Relaxed structures from a DFT study of the etch step (*Si)2(*SiH)GeH + Cl2(g) → (*Si)(*SiH)GeHCl + *SiCl (Cl2 breaking the Ge-Si back bond) on Si0.5Ge0.5(100)-(2×1), with one H on each dimer atom

They can include metastable forms and reference structures, such as a clean host or a free molecule. Learned potentials proposed many of the starting structures, and made any amorphous part.

A slab (Cl2Ge28H24Si28), relaxed in r2SCAN+rVV10 with the first 32 atoms held:
82
Lattice="11.0667 0 0 0 11.0667 0 0 0 27.5" pbc="T T F"
H 3.598 0.842 6.015
H 9.121 0.841 6.005
H 4.704 1.916 6.021
H 10.257 1.954 6.036
H 0.807 3.582 6.037
H 6.372 3.599 6.017
H 1.93 4.685 6.029
H 7.483 4.721 6.046
H 9.133 6.326 6.044
H 3.584 6.371 6
H 4.724 7.489 6.036
H 10.237 7.505 6.044
H 0.831 9.102 6.049
H 6.342 9.119 6.042
H 1.928 10.234 6.017
H 7.467 10.225 6.018
Ge 2.767 0 6.959
Ge 8.3 0 6.959
Si 0 2.767 6.959
Ge 5.533 2.767 6.959
Ge 2.767 5.533 6.959
Si 8.3 5.533 6.959
Si 0 8.3 6.959
Si 5.533 8.3 6.959
Si 1.383 1.383 8.343
Ge 6.917 1.383 8.343
Si 4.15 4.15 8.343
Ge 9.683 4.15 8.343
Si 1.383 6.917 8.343
Si 6.917 6.917 8.343
Ge 4.15 9.683 8.343
Ge 9.683 9.683 8.343
Si 2.724 2.807 9.672
Si 0.05 5.513 9.703
Ge 5.533 5.535 9.72
Ge 2.752 8.279 9.743
Si 8.258 8.303 9.688
Si 5.551 11.046 9.714
Ge 11.065 0.045 9.761
Ge 8.334 2.739 9.787
Ge 4.115 1.381 10.981
Ge 9.668 6.904 10.988
Si 1.369 4.128 11.132
Si 6.933 4.162 11.056
Si 1.394 9.701 11.06
Si 9.715 1.396 11.23
Ge 4.163 6.921 11.221
Ge 6.909 9.668 11.17
Ge 5.53 2.775 12.357
Si 8.278 5.544 12.352
Ge 11.047 8.331 12.372
Si 2.77 11.056 12.356
Si 0.044 2.758 12.576
Ge 2.726 5.495 12.612
Si 5.538 8.309 12.64
Ge 8.347 11.054 12.642
Si 1.462 1.282 13.824
Ge 9.652 4.246 13.838
Si 6.993 6.843 13.839
Si 4.085 9.778 13.839
Ge 6.819 1.428 13.921
Ge 4.218 4.072 13.941
Ge 1.288 6.99 13.927
Si 9.781 9.611 13.936
Si 4.995 0.457 15.12
Ge 3.258 2.176 15.149
Ge 7.764 3.341 15.096
Si 6.046 5.092 15.104
Si 10.527 6.055 15.137
Ge 8.795 7.778 15.131
Ge 2.271 8.876 15.124
Si 0.519 10.592 15.086
H 5.354 0.041 16.506
H 5.727 5.482 16.508
H 10.865 5.641 16.529
H 0.208 11.007 16.482
H 2.83 2.526 16.582
H 8.178 3.018 16.576
H 8.353 8.123 16.557
H 2.674 8.529 16.566
Cl 8.532 1.169 17.368
Cl 8.928 10.495 18.398

A slab (Cl2Ge28H24Si28), relaxed in r2SCAN+rVV10 with the first 32 atoms held:
82
Lattice="11.0667 0 0 0 11.0667 0 0 0 27.5" pbc="T T F"
H 3.598 0.842 6.015
H 9.121 0.841 6.005
H 4.704 1.916 6.021
H 10.257 1.954 6.036
H 0.807 3.582 6.037
H 6.372 3.599 6.017
H 1.93 4.685 6.029
H 7.483 4.721 6.046
H 9.133 6.326 6.044
H 3.584 6.371 6
H 4.724 7.489 6.036
H 10.237 7.505 6.044
H 0.831 9.102 6.049
H 6.342 9.119 6.042
H 1.928 10.234 6.017
H 7.467 10.225 6.018
Ge 2.767 0 6.959
Ge 8.3 0 6.959
Si 0 2.767 6.959
Ge 5.533 2.767 6.959
Ge 2.767 5.533 6.959
Si 8.3 5.533 6.959
Si 0 8.3 6.959
Si 5.533 8.3 6.959
Si 1.383 1.383 8.343
Ge 6.917 1.383 8.343
Si 4.15 4.15 8.343
Ge 9.683 4.15 8.343
Si 1.383 6.917 8.343
Si 6.917 6.917 8.343
Ge 4.15 9.683 8.343
Ge 9.683 9.683 8.343
Ge 0.017 0.019 9.744
Si 2.723 2.806 9.667
Si 0.043 5.518 9.708
Ge 5.534 5.546 9.73
Si 8.261 8.29 9.689
Si 5.557 11.024 9.712
Ge 8.309 2.793 9.756
Ge 2.747 8.278 9.788
Ge 4.103 1.351 10.951
Ge 9.629 6.872 11.012
Si 9.751 1.466 11.09
Si 1.383 4.148 11.122
Si 6.924 4.185 11.086
Si 1.326 9.659 11.133
Ge 6.924 9.643 11.178
Ge 4.219 6.938 11.275
Ge 5.489 2.773 12.315
Si 2.788 11.006 12.346
Ge 8.356 0.131 12.44
Si 8.305 5.511 12.441
Si 0.075 2.721 12.514
Ge 10.904 8.293 12.489
Ge 2.721 5.526 12.612
Si 5.64 8.277 12.765
Si 1.513 1.286 13.777
Ge 6.798 1.408 13.82
Ge 9.669 4.1 13.831
Ge 4.175 4.045 13.902
Si 4.091 9.738 13.863
Si 9.761 9.933 13.858
Ge 1.25 6.977 13.968
Si 7.063 6.726 14.054
Si 5.01 0.447 15.079
Ge 3.273 2.162 15.125
Ge 7.761 3.198 15.113
Si 6.008 4.92 15.103
Ge 2.243 8.879 15.145
Si 0.557 10.661 15.068
Si 10.787 5.672 15.233
Cl 8.236 9.665 15.283
Ge 8.712 6.61 15.979
H 0.172 0.031 16.439
H 0.355 5.003 16.407
H 5.421 0.078 16.464
H 8.147 2.803 16.547
H 5.647 5.264 16.508
H 2.826 2.509 16.551
H 2.618 8.56 16.598
H 8.12 5.4 16.734
Cl 9.003 7.864 17.752

A slab (Cl2Ge28H24Si28), relaxed in r2SCAN+rVV10 with the first 32 atoms held:
82
Lattice="11.0667 0 0 0 11.0667 0 0 0 27.5" pbc="T T F"
H 3.598 0.842 6.015
H 9.121 0.841 6.005
H 4.704 1.916 6.021
H 10.257 1.954 6.036
H 0.807 3.582 6.037
H 6.372 3.599 6.017
H 1.93 4.685 6.029
H 7.483 4.721 6.046
H 9.133 6.326 6.044
H 3.584 6.371 6
H 4.724 7.489 6.036
H 10.237 7.505 6.044
H 0.831 9.102 6.049
H 6.342 9.119 6.042
H 1.928 10.234 6.017
H 7.467 10.225 6.018
Ge 2.767 0 6.959
Ge 8.3 0 6.959
Si 0 2.767 6.959
Ge 5.533 2.767 6.959
Ge 2.767 5.533 6.959
Si 8.3 5.533 6.959
Si 0 8.3 6.959
Si 5.533 8.3 6.959
Si 1.383 1.383 8.343
Ge 6.917 1.383 8.343
Si 4.15 4.15 8.343
Ge 9.683 4.15 8.343
Si 1.383 6.917 8.343
Si 6.917 6.917 8.343
Ge 4.15 9.683 8.343
Ge 9.683 9.683 8.343
Si 2.725 2.812 9.665
Si 0.045 5.519 9.712
Ge 5.559 5.513 9.702
Ge 2.696 8.305 9.708
Si 8.276 8.3 9.689
Si 5.574 11.037 9.713
Ge 11.049 0.045 9.77
Ge 8.331 2.748 9.835
Ge 4.148 1.398 10.946
Ge 9.694 6.938 11.02
Si 1.35 4.114 11.125
Si 6.969 4.23 11.136
Ge 4.093 6.885 11.069
Si 1.365 9.705 11.082
Ge 6.94 9.649 11.179
Si 9.698 1.346 11.286
Si 2.767 0.034 12.295
Ge 5.588 2.747 12.352
Si 5.398 8.288 12.433
Ge 2.78 5.457 12.546
Si 8.314 5.677 12.474
Ge 0.024 8.295 12.465
Si 0.01 2.769 12.58
Ge 8.389 10.947 12.779
Si 4.1 9.802 13.708
Si 1.482 1.316 13.777
Si 6.664 6.851 13.779
Ge 4.221 4.013 13.896
Ge 9.651 4.276 13.896
Ge 1.447 6.952 13.918
Ge 6.867 1.424 13.955
Si 9.925 9.524 14.16
Si 4.999 0.432 15.061
Ge 3.268 2.152 15.117
Si 5.994 5.026 15.097
Ge 2.408 8.887 15.092
Si 0.679 10.637 15.097
Ge 7.773 3.344 15.176
Si 10.903 5.809 15.236
Cl 6.881 8.425 15.205
Ge 9.79 7.804 15.993
H 0.414 5.142 16.438
H 5.302 11.027 16.442
H 0.406 0.056 16.476
H 2.842 2.515 16.546
H 5.634 5.494 16.465
H 2.964 8.565 16.479
H 8.148 3.034 16.633
H 8.603 7.625 16.926
Cl 0.18 8.355 17.568

A slab (Cl2Ge28H24Si28), relaxed in r2SCAN+rVV10 with the first 32 atoms held:
82
Lattice="11.0667 0 0 0 11.0667 0 0 0 27.5" pbc="T T F"
H 3.598 0.842 6.015
H 9.121 0.841 6.005
H 4.704 1.916 6.021
H 10.257 1.954 6.036
H 0.807 3.582 6.037
H 6.372 3.599 6.017
H 1.93 4.685 6.029
H 7.483 4.721 6.046
H 9.133 6.326 6.044
H 3.584 6.371 6
H 4.724 7.489 6.036
H 10.237 7.505 6.044
H 0.831 9.102 6.049
H 6.342 9.119 6.042
H 1.928 10.234 6.017
H 7.467 10.225 6.018
Ge 2.767 0 6.959
Ge 8.3 0 6.959
Si 0 2.767 6.959
Ge 5.533 2.767 6.959
Ge 2.767 5.533 6.959
Si 8.3 5.533 6.959
Si 0 8.3 6.959
Si 5.533 8.3 6.959
Si 1.383 1.383 8.343
Ge 6.917 1.383 8.343
Si 4.15 4.15 8.343
Ge 9.683 4.15 8.343
Si 1.383 6.917 8.343
Si 6.917 6.917 8.343
Ge 4.15 9.683 8.343
Ge 9.683 9.683 8.343
Si 2.726 2.808 9.667
Si 0.046 5.519 9.709
Ge 5.558 5.515 9.705
Ge 2.7 8.305 9.71
Si 8.269 8.302 9.688
Si 5.572 11.038 9.713
Ge 11.052 0.048 9.77
Ge 8.333 2.748 9.832
Ge 4.145 1.393 10.953
Ge 9.688 6.933 11.01
Si 1.351 4.113 11.124
Si 6.969 4.225 11.132
Ge 4.098 6.89 11.078
Si 1.37 9.708 11.082
Ge 6.929 9.648 11.18
Si 9.7 1.351 11.285
Si 2.772 0.026 12.315
Ge 5.584 2.748 12.353
Ge 0.012 8.298 12.446
Ge 2.78 5.454 12.543
Si 8.313 5.669 12.467
Si 5.403 8.284 12.457
Si 0.012 2.774 12.586
Ge 8.374 10.958 12.761
Si 4.108 9.799 13.741
Si 1.494 1.334 13.785
Si 6.688 6.847 13.783
Ge 4.229 4.023 13.9
Ge 9.643 4.275 13.9
Ge 1.43 6.946 13.899
Ge 6.864 1.428 13.957
Si 9.905 9.545 14.118
Si 5.008 0.438 15.079
Ge 3.28 2.163 15.127
Si 6 5.034 15.107
Ge 2.378 8.885 15.079
Si 0.662 10.643 15.063
Ge 7.77 3.344 15.182
Si 10.896 5.804 15.239
Cl 7.002 8.395 15.189
Ge 10.004 7.897 16.005
H 0.453 5.13 16.416
H 5.631 5.499 16.473
H 2.827 8.549 16.507
H 0.372 11.05 16.469
H 5.319 11.042 16.461
H 2.848 2.527 16.554
H 8.156 3.023 16.634
H 0.182 8.43 16.751
Cl 8.718 7.703 17.765
